Relaxed surfaces of Bi3Hf12B6Pb4Tl2Hg (P-6m2)

Miller indices refer to the conventional cell with roughly a = 3.5 Å, c = 56.2 Å. A slab's termination, or an adsorbate's site, needn't be the most stable one. Unless it was free, the lattice is the bulk crystal's, which may come from another functional.

A (0001) slab (6 B, 3 Bi, 12 Hf, 1 Hg, 4 Pb and 2 Tl atoms), relaxed in r2SCAN+rVV10 with the first 24 atoms held:
28
Lattice="3.4561 0 0 -1.728 2.9931 0 0 0 68.5347" pbc="T T F"
Bi 0 1.995 13.616
Hf 0 0 16.068
B 1.728 0.998 17.319
Hf 0 1.995 18.548
Pb 0 0 20.993
Hf 0 1.995 23.43
B 1.728 0.998 24.668
Hf 0 0 25.901
Pb 0 1.995 28.343
Hf 0 0 30.779
B 1.728 0.998 32.023
Hf 0 1.995 33.245
Bi 0 0 35.629
Hf 0 1.995 38.013
B 1.728 0.998 39.235
Hf 0 0 40.48
Pb 0 1.995 42.915
Hf 0 0 45.357
B 1.728 0.998 46.591
Hf 0 1.995 47.828
Pb 0 0 50.266
Hf 0 1.995 52.71
B 1.728 0.998 53.939
Hf 0 0 55.191
Hg 0 0 7.479
Tl 0 1.995 10.325
Bi 0 1.995 57.622
Tl 0 1.995 60.857

A (10-10) slab (24 B, 12 Bi, 48 Hf, 4 Hg, 16 Pb and 8 Tl atoms), relaxed in r2SCAN+rVV10 with the first 56 atoms held:
112
Lattice="3.4561 0 0 0 56.2582 0 0 0 27.9699" pbc="T T F"
Hf 0 2.384 11.491
Pb 0 7.286 11.491
Hf 0 12.199 11.491
Hf 0 17.081 11.491
Bi 0 22.013 11.491
Tl 0 25.406 11.491
Tl 0 30.853 11.491
Bi 0 34.245 11.491
Hf 0 39.177 11.491
Hf 0 44.059 11.491
Pb 0 48.972 11.491
Hf 0 53.875 11.491
B 1.728 3.606 12.488
B 1.728 10.962 12.488
B 1.728 18.31 12.488
B 1.728 37.948 12.488
B 1.728 45.297 12.488
B 1.728 52.652 12.488
Bi 0 0 13.486
Hf 0 4.851 13.486
Hf 0 9.728 13.486
Pb 0 14.636 13.486
Hf 0 19.561 13.486
Hg 0 28.129 13.486
Hf 0 36.697 13.486
Pb 0 41.622 13.486
Hf 0 46.53 13.486
Hf 0 51.408 13.486
Hf 1.728 2.384 14.484
Pb 1.728 7.286 14.484
Hf 1.728 12.199 14.484
Hf 1.728 17.081 14.484
Bi 1.728 22.013 14.484
Tl 1.728 25.406 14.484
Tl 1.728 30.853 14.484
Bi 1.728 34.245 14.484
Hf 1.728 39.177 14.484
Hf 1.728 44.059 14.484
Pb 1.728 48.972 14.484
Hf 1.728 53.875 14.484
B 0 3.606 15.481
B 0 10.962 15.481
B 0 18.31 15.481
B 0 37.948 15.481
B 0 45.297 15.481
B 0 52.652 15.481
Bi 1.728 0 16.479
Hf 1.728 4.851 16.479
Hf 1.728 9.728 16.479
Pb 1.728 14.636 16.479
Hf 1.728 19.561 16.479
Hg 1.728 28.129 16.479
Hf 1.728 36.697 16.479
Pb 1.728 41.622 16.479
Hf 1.728 46.53 16.479
Hf 1.728 51.408 16.479
Bi 0 0 7.217
Pb 0 14.636 7.578
Pb 0 41.622 7.578
Hf 1.728 2.274 8.6
Hf 1.728 17.043 8.647
Hf 1.728 39.215 8.647
Hf 1.728 53.984 8.6
Hf 1.728 12.234 8.653
Hf 1.728 44.024 8.653
B 0 3.555 9.425
B 0 52.703 9.425
B 0 10.968 9.465
B 0 18.305 9.458
B 0 37.954 9.458
B 0 45.291 9.465
Bi 1.728 0 10.472
Hf 1.728 4.815 10.526
Pb 1.728 14.639 10.53
Pb 1.728 41.619 10.53
Hf 1.728 51.443 10.526
Hf 1.728 9.736 10.555
Hf 1.728 19.547 10.558
Hf 1.728 36.711 10.558
Hf 1.728 46.523 10.555
Hg 1.728 28.129 10.675
Tl 0 25.434 17.237
Tl 0 30.824 17.237
Hf 0 2.397 17.429
Pb 0 7.29 17.438
Hf 0 12.19 17.415
Hf 0 17.076 17.415
Hf 0 39.182 17.415
Hf 0 44.069 17.415
Pb 0 48.968 17.438
Hf 0 53.861 17.429
Bi 0 22.066 17.469
Bi 0 34.192 17.469
B 1.728 3.623 18.513
B 1.728 10.953 18.507
B 1.728 18.305 18.473
B 1.728 37.953 18.473
B 1.728 45.305 18.507
B 1.728 52.635 18.513
Hf 0 4.901 19.321
Hf 0 9.687 19.322
Hf 0 19.575 19.304
Hf 0 36.683 19.304
Hf 0 46.571 19.322
Hf 0 51.357 19.321
Hg 0 28.129 19.562
Tl 1.728 25.159 20.073
Tl 1.728 31.099 20.073
Pb 1.728 7.29 20.411
Pb 1.728 48.968 20.411
Bi 1.728 21.78 20.555
Bi 1.728 34.478 20.555

A (10-11) slab (24 B, 12 Bi, 48 Hf, 4 Hg, 16 Pb and 8 Tl atoms), relaxed in r2SCAN+rVV10 with the first 63 atoms held:
112
Lattice="3.4561 0 0 1.728 56.3377 0 0 0 30.0789" pbc="T T F"
Hf 3.456 9.397 11.783
Pb 3.456 48.691 11.876
Pb 3.456 14.298 12.044
Hf 3.456 53.586 12.136
Hf 3.456 19.216 12.306
B 1.728 37.629 12.286
Hf 1.728 2.009 12.389
Pb 1.728 6.905 12.65
B 1.728 44.968 12.677
Hg 3.456 27.771 12.761
Hf 1.728 11.811 12.911
B 1.728 52.313 13.067
Hf 1.728 16.686 13.17
Hf 3.456 36.327 13.216
Bi 1.728 21.611 13.432
B 3.456 3.177 13.451
Pb 3.456 41.245 13.478
Tl 1.728 24.999 13.612
Hf 3.456 46.146 13.738
B 3.456 10.522 13.841
Tl 1.728 30.438 13.902
Hf 3.456 51.017 13.998
Bi 1.728 33.826 14.082
B 3.456 17.861 14.232
Hf 1.728 38.751 14.344
Bi 3.456 55.861 14.255
Hf 1.728 4.367 14.513
Hf 1.728 43.626 14.603
Hf 1.728 9.238 14.772
Pb 1.728 48.532 14.864
Pb 1.728 14.139 15.033
Hf 1.728 53.427 15.125
Hf 1.728 19.057 15.294
B 3.456 37.47 15.275
Hf 3.456 1.85 15.378
Pb 3.456 6.746 15.639
Hg 1.728 27.612 15.75
B 3.456 44.809 15.665
Hf 3.456 11.652 15.9
B 3.456 52.154 16.056
Hf 3.456 16.527 16.159
Hf 1.728 36.168 16.205
B 1.728 3.018 16.439
Bi 3.456 21.452 16.421
Pb 1.728 41.086 16.466
Tl 3.456 24.84 16.601
Hf 1.728 45.987 16.727
B 1.728 10.363 16.83
Tl 3.456 30.279 16.891
Hf 1.728 50.858 16.986
Bi 3.456 33.667 17.071
B 1.728 17.701 17.221
Bi 1.728 55.702 17.244
Hf 3.456 38.592 17.333
Hf 3.456 4.208 17.502
Hf 3.456 43.467 17.592
Hf 3.456 9.079 17.761
Pb 3.456 48.373 17.853
Pb 3.456 13.98 18.022
Hf 3.456 53.268 18.114
Hf 3.456 18.898 18.283
B 1.728 37.311 18.264
Hf 1.728 1.691 18.367
Pb 3.456 41.615 7.552
Bi 3.456 56.193 7.995
Hf 1.728 39.174 8.501
Hf 1.728 43.921 8.779
Pb 1.728 14.453 9.089
B 3.456 37.877 9.242
Hf 1.728 53.848 9.255
Hf 3.456 2.053 9.496
B 3.456 45.142 9.661
B 3.456 52.525 10.012
Hf 3.456 12.009 10.059
Hg 1.728 27.879 10.095
Hf 1.728 36.559 10.247
Hf 3.456 16.788 10.312
B 1.728 3.289 10.389
Pb 1.728 41.421 10.533
B 1.728 10.699 10.803
Hf 1.728 46.308 10.815
Bi 3.456 34.113 10.86
Tl 3.456 30.873 11.016
Hf 1.728 51.209 11.044
B 1.728 18.013 11.184
Bi 1.728 56.021 11.243
Hf 3.456 38.912 11.363
Hf 3.456 4.488 11.554
Hf 3.456 43.804 11.614
Pb 1.728 6.594 18.589
B 1.728 44.663 18.707
Hf 1.728 11.486 18.827
Hg 3.456 27.503 18.816
Hf 3.456 36.006 19.046
Hf 1.728 16.367 19.097
B 1.728 51.974 19.097
Bi 1.728 21.303 19.447
B 3.456 2.875 19.482
Tl 1.728 24.69 19.644
Hf 3.456 45.889 19.587
B 3.456 10.192 19.848
Tl 1.728 30.441 19.79
Hf 3.456 50.654 19.839
B 3.456 17.525 20.181
Bi 1.728 33.767 20.192
Hf 1.728 4.117 20.349
Hf 1.728 8.888 20.599
Pb 1.728 48.217 20.819
Hf 1.728 18.77 21.122
Pb 3.456 6.44 21.563
Tl 3.456 22.227 22.182
Bi 3.456 19.421 23.6

A (0001) slab (12 B, 6 Bi, 24 Hf, 2 Hg, 8 Pb and 4 Tl atoms), relaxed in r2SCAN+rVV10:
56
Lattice="3.4561 0 0 0 5.9861 0 0 0 71.2582" pbc="T T F"
Hg 0 5.973 7.643
Tl 0 1.864 10.342
Tl 1.728 4.847 10.379
Bi 0 2.019 13.63
Bi 1.728 5.019 13.641
Hf 0 0.009 16.075
Hf 1.728 3.002 16.071
B 1.728 1.008 17.321
B 0 4 17.319
Hf 0 2.004 18.554
Hf 1.728 4.997 18.553
Pb 0 0.01 20.998
Pb 1.728 3.004 20.998
Hf 0 2.007 23.437
Hf 1.728 5 23.437
B 1.728 1.009 24.673
B 0 4.002 24.673
Hf 0 0.011 25.905
Hf 1.728 3.004 25.905
Pb 0 2.008 28.348
Pb 1.728 5.001 28.348
Hf 0 0.01 30.783
Hf 1.728 3.003 30.783
B 1.728 1.008 32.028
B 0 4.001 32.028
Hf 0 2.006 33.251
Hf 1.728 4.999 33.251
Bi 0 0.01 35.629
Bi 1.728 3.003 35.629
Hf 0 2.006 38.007
Hf 1.728 4.999 38.007
B 1.728 1.008 39.23
B 0 4.001 39.23
Hf 0 0.01 40.475
Hf 1.728 3.003 40.475
Pb 0 2.008 42.91
Pb 1.728 5.001 42.91
Hf 0 0.011 45.353
Hf 1.728 3.004 45.353
B 1.728 1.009 46.585
B 0 4.002 46.585
Hf 0 2.007 47.821
Hf 1.728 5 47.821
Pb 0 0.011 50.26
Pb 1.728 3.003 50.26
Hf 0 2.004 52.705
Hf 1.728 4.997 52.704
B 1.728 1.007 53.939
B 0 4.001 53.937
Hf 0 0.009 55.187
Hf 1.728 3.003 55.183
Bi 0 2.026 57.617
Bi 1.728 5.013 57.629
Tl 0 1.854 60.879
Tl 1.728 4.857 60.916
Hg 1.728 2.98 63.615

A (0001) slab (6 B, 3 Bi, 12 Hf, 1 Hg, 4 Pb and 2 Tl atoms), relaxed in r2SCAN+rVV10 with the first 23 atoms held:
28
Lattice="3.4561 0 0 -1.728 2.9931 0 0 0 67.8654" pbc="T T F"
Tl 0 1.995 12.947
Bi 0 1.995 16.34
Hf 0 0 18.791
B 1.728 0.998 20.042
Hf 0 1.995 21.272
Pb 0 0 23.716
Hf 0 1.995 26.153
B 1.728 0.998 27.391
Hf 0 0 28.624
Pb 0 1.995 31.067
Hf 0 0 33.502
B 1.728 0.998 34.747
Hf 0 1.995 35.969
Bi 0 0 38.353
Hf 0 1.995 40.736
B 1.728 0.998 41.958
Hf 0 0 43.203
Pb 0 1.995 45.639
Hf 0 0 48.081
B 1.728 0.998 49.314
Hf 0 1.995 50.552
Pb 0 0 52.989
Hf 0 1.995 55.433
Tl 0 1.995 7.601
Hg 0 0 10.237
B 1.728 0.998 56.651
Hf 0 0 57.92
Bi 0 1.995 60.41

A (10-12) slab (24 B, 12 Bi, 48 Hf, 4 Hg, 16 Pb and 8 Tl atoms), relaxed in r2SCAN+rVV10 with the first 43 atoms held:
112
Lattice="3.4561 0 0 0 56.5758 0 0 0 26.8137" pbc="T T F"
Hg 0 27.338 11.291
B 1.728 37.207 11.338
Bi 1.728 55.626 11.291
B 0 10.055 11.459
Pb 0 48.275 11.513
Bi 1.728 21.15 11.636
Hf 1.728 3.873 11.805
Tl 1.728 24.524 11.995
Hf 0 53.15 12.031
B 1.728 44.515 12.116
B 0 17.363 12.237
Hf 0 35.857 12.198
Hf 1.728 8.724 12.321
Hf 0 1.315 12.536
Tl 1.728 29.94 12.572
Pb 0 40.755 12.719
Pb 1.728 13.604 12.84
Bi 1.728 33.314 12.931
B 1.728 51.829 12.894
Pb 0 6.19 13.054
Hf 0 45.635 13.238
Hf 1.728 18.502 13.361
Hf 1.728 38.219 13.453
Hf 0 11.075 13.574
B 1.728 2.424 13.657
Hf 0 50.486 13.754
Hf 1.728 43.073 13.969
Hf 0 15.929 14.091
Hg 1.728 27.021 14.268
B 0 36.89 14.314
Bi 0 55.309 14.268
B 1.728 9.739 14.435
Pb 1.728 47.958 14.489
Bi 0 20.834 14.613
Hf 0 3.557 14.781
Tl 0 24.207 14.972
Hf 1.728 52.833 15.008
B 0 44.198 15.092
B 1.728 17.046 15.213
Hf 1.728 35.541 15.174
Hf 0 8.407 15.297
Hf 1.728 0.998 15.512
Tl 0 29.624 15.548
Hf 1.728 38.919 7.719
B 1.728 3.297 7.943
Hf 0 11.712 7.856
Hf 0 51.043 8.024
Bi 0 55.895 8.145
Hf 1.728 43.571 8.216
Hf 0 16.434 8.328
B 0 37.614 8.287
B 1.728 10.398 8.42
Pb 1.728 48.462 8.524
Hg 1.728 27.569 8.569
Bi 0 21.337 8.791
Hf 0 4.263 8.912
Tl 0 24.6 9.035
Hf 1.728 53.419 9.037
B 0 44.693 9.071
B 1.728 17.546 9.19
Hf 1.728 36.232 9.267
Hf 0 9.05 9.412
Hf 1.728 1.624 9.501
Tl 0 30.408 9.64
Bi 0 33.741 9.73
Pb 1.728 41.066 9.677
Pb 0 13.913 9.755
Pb 1.728 6.561 9.939
B 0 52.168 9.945
Hf 1.728 45.899 10.243
Hf 0 18.754 10.372
Hf 0 38.541 10.511
Hf 1.728 11.394 10.632
B 0 2.716 10.684
Hf 1.728 50.804 10.794
Hf 0 43.355 11.04
Hf 1.728 16.204 11.157
Bi 0 32.912 15.818
Pb 1.728 40.425 15.766
Pb 0 13.274 15.882
B 0 51.525 15.876
Pb 1.728 5.828 15.984
Hf 1.728 45.359 16.185
Hf 0 18.238 16.298
Hf 0 37.827 16.459
B 0 2.126 16.628
Hf 1.728 10.687 16.568
Hf 1.728 50.184 16.766
Hf 0 42.821 16.946
Hf 1.728 15.669 17.06
B 1.728 36.44 17.316
Hg 0 26.783 17.37
B 0 9.293 17.455
Pb 0 47.747 17.582
Bi 1.728 55.056 17.598
Hf 1.728 3.235 17.744
Bi 1.728 20.539 17.84
Tl 1.728 23.939 17.797
Hf 0 35.087 17.971
Hf 0 52.603 17.975
Hf 1.728 7.973 18.132
B 1.728 43.995 18.135
B 0 16.828 18.243
Hf 0 0.786 18.393
Tl 1.728 29.527 18.436
Pb 0 40.151 18.541
Pb 1.728 12.992 18.652
B 1.728 51.421 18.672
Hf 0 45.163 18.902
Pb 0 5.518 18.975
Bi 1.728 32.79 18.999
Hf 1.728 17.958 19.09
